Relaxed structures: LuSnO

In LuSnO, every Lu atom was replaced by La, Sm or Dy. Each began in the structure of LuSnO, and the atoms and the lattice relaxed within its symmetry.

LuSnO (P4/nmm), relaxed in PBEsol+U (VASP):
{"group": "P4/nmm", "origin": 2, "cell": {"a": 3.87, "c": 7.538}, "sites": [["Lu", "2c", 0.25, 0.25, 0.863], ["O", "2a", 0.25, 0.75, 0], ["Sn", "2c", 0.25, 0.25, 0.4142]]}

LuSnO (P4/nmm), relaxed in SCAN+rVV10 (VASP):
{"group": "P4/nmm", "origin": 2, "cell": {"a": 3.862, "c": 7.542}, "sites": [["Lu", "2c", 0.25, 0.25, 0.8626], ["O", "2a", 0.25, 0.75, 0], ["Sn", "2c", 0.25, 0.25, 0.415]]}

LuSnO (P4/nmm), relaxed in HSE06 (our DFT code):
{"group": "P4/nmm", "origin": 2, "cell": {"a": 3.894, "c": 7.671}, "sites": [["Lu", "2c", 0.25, 0.25, 0.8659], ["O", "2a", 0.25, 0.75, 0], ["Sn", "2c", 0.25, 0.25, 0.4178]]}

LuSnO (P4/nmm), relaxed in HSE12s (our DFT code):
{"group": "P4/nmm", "origin": 2, "cell": {"a": 3.89, "c": 7.686}, "sites": [["Lu", "2c", 0.25, 0.25, 0.8668], ["O", "2a", 0.25, 0.75, 0], ["Sn", "2c", 0.25, 0.25, 0.4182]]}

LuSnO (P4/nmm), relaxed in BLYP (SIESTA):
{"group": "P4/nmm", "origin": 2, "cell": {"a": 4.009, "c": 7.704}, "sites": [["Lu", "2c", 0.25, 0.25, 0.8672], ["O", "2a", 0.25, 0.75, 0], ["Sn", "2c", 0.25, 0.25, 0.4163]]}

LaSnO (P4/nmm), relaxed in PBEsol (our DFT code):
{"group": "P4/nmm", "origin": 2, "cell": {"a": 4.039, "c": 8.331}, "sites": [["La", "2c", 0.25, 0.25, 0.8555], ["O", "2a", 0.25, 0.75, 0], ["Sn", "2c", 0.25, 0.25, 0.4266]]}

LaSnO (P4/nmm), relaxed in HSE06 (our DFT code):
{"group": "P4/nmm", "origin": 2, "cell": {"a": 4.067, "c": 8.447}, "sites": [["La", "2c", 0.25, 0.25, 0.8574], ["O", "2a", 0.25, 0.75, 0], ["Sn", "2c", 0.25, 0.25, 0.4279]]}

LaSnO (P4/nmm), relaxed in HSE12s (our DFT code):
{"group": "P4/nmm", "origin": 2, "cell": {"a": 4.067, "c": 8.448}, "sites": [["La", "2c", 0.25, 0.25, 0.8579], ["O", "2a", 0.25, 0.75, 0], ["Sn", "2c", 0.25, 0.25, 0.4283]]}

LaSnO (P4/nmm), relaxed in BLYP (SIESTA):
{"group": "P4/nmm", "origin": 2, "cell": {"a": 4.205, "c": 8.544}, "sites": [["La", "2c", 0.25, 0.25, 0.8593], ["O", "2a", 0.25, 0.75, 0], ["Sn", "2c", 0.25, 0.25, 0.4269]]}

SmSnO (P4/nmm), spin-polarized, relaxed in r2SCAN (our DFT code):
{"group": "P4/nmm", "origin": 2, "cell": {"a": 4.044, "c": 8.204}, "sites": [["O", "2a", 0.25, 0.75, 0], ["Sm", "2c", 0.25, 0.25, 0.8657], ["Sn", "2c", 0.25, 0.25, 0.4304]]}

SmSnO (P4/nmm), spin-polarized, relaxed in SCAN+rVV10 (VASP):
{"group": "P4/nmm", "origin": 2, "cell": {"a": 3.998, "c": 8.079}, "sites": [["O", "2a", 0.25, 0.75, 0], ["Sm", "2c", 0.25, 0.25, 0.862], ["Sn", "2c", 0.25, 0.25, 0.4261]]}

SmSnO (P4/nmm), spin-polarized, relaxed in HSE06 (our DFT code):
{"group": "P4/nmm", "origin": 2, "cell": {"a": 3.982, "c": 8.133}, "sites": [["O", "2a", 0.25, 0.75, 0], ["Sm", "2c", 0.25, 0.25, 0.8612], ["Sn", "2c", 0.25, 0.25, 0.4246]]}

SmSnO (P4/nmm), spin-polarized, relaxed in HSE12s (our DFT code):
{"group": "P4/nmm", "origin": 2, "cell": {"a": 3.97, "c": 8.13}, "sites": [["O", "2a", 0.25, 0.75, 0], ["Sm", "2c", 0.25, 0.25, 0.8608], ["Sn", "2c", 0.25, 0.25, 0.4238]]}

DySnO (P4/nmm), spin-polarized, not the ground state, relaxed in PBEsol+U (VASP):
{"group": "P4/nmm", "origin": 2, "cell": {"a": 3.918, "c": 7.727}, "sites": [["Dy", "2c", 0.25, 0.25, 0.8621], ["O", "2a", 0.25, 0.75, 0], ["Sn", "2c", 0.25, 0.25, 0.4177]]}

DySnO (P4/nmm), spin-polarized, not the ground state, relaxed in r2SCAN (our DFT code):
{"group": "P4/nmm", "origin": 2, "cell": {"a": 3.99, "c": 7.753}, "sites": [["Dy", "2c", 0.25, 0.25, 0.8666], ["O", "2a", 0.25, 0.75, 0], ["Sn", "2c", 0.25, 0.25, 0.4252]]}

DySnO (P4/nmm), spin-polarized, not the ground state, relaxed in HSE06 (our DFT code):
{"group": "P4/nmm", "origin": 2, "cell": {"a": 3.941, "c": 7.865}, "sites": [["Dy", "2c", 0.25, 0.25, 0.864], ["O", "2a", 0.25, 0.75, 0], ["Sn", "2c", 0.25, 0.25, 0.4203]]}

DySnO (P4/nmm), spin-polarized, not the ground state, relaxed in HSE12s (our DFT code):
{"group": "P4/nmm", "origin": 2, "cell": {"a": 3.94, "c": 7.877}, "sites": [["Dy", "2c", 0.25, 0.25, 0.8647], ["O", "2a", 0.25, 0.75, 0], ["Sn", "2c", 0.25, 0.25, 0.4208]]}

SmSnO (P4/nmm), held on the lattice of LuSnO, spin-polarized, relaxed in PBEsol (our DFT code):
{"group": "P4/nmm", "origin": 2, "cell": {"a": 3.863, "c": 7.525}, "sites": [["O", "2a", 0.25, 0.75, 0], ["Sm", "2c", 0.25, 0.25, 0.8548], ["Sn", "2c", 0.25, 0.25, 0.4144]]}

SmSnO (P4/nmm), held on the lattice of LuSnO, spin-polarized, relaxed in r2SCAN (our DFT code):
{"group": "P4/nmm", "origin": 2, "cell": {"a": 3.893, "c": 7.587}, "sites": [["O", "2a", 0.25, 0.75, 0], ["Sm", "2c", 0.25, 0.25, 0.854], ["Sn", "2c", 0.25, 0.25, 0.4188]]}

SmSnO (P4/nmm), held on the lattice of LuSnO, spin-polarized, relaxed in HSE06 (our DFT code):
{"group": "P4/nmm", "origin": 2, "cell": {"a": 3.894, "c": 7.669}, "sites": [["O", "2a", 0.25, 0.75, 0], ["Sm", "2c", 0.25, 0.25, 0.8544], ["Sn", "2c", 0.25, 0.25, 0.4196]]}

SmSnO (P4/nmm), held on the lattice of LuSnO, spin-polarized, relaxed in HSE12s (our DFT code):
{"group": "P4/nmm", "origin": 2, "cell": {"a": 3.889, "c": 7.685}, "sites": [["O", "2a", 0.25, 0.75, 0], ["Sm", "2c", 0.25, 0.25, 0.8546], ["Sn", "2c", 0.25, 0.25, 0.42]]}
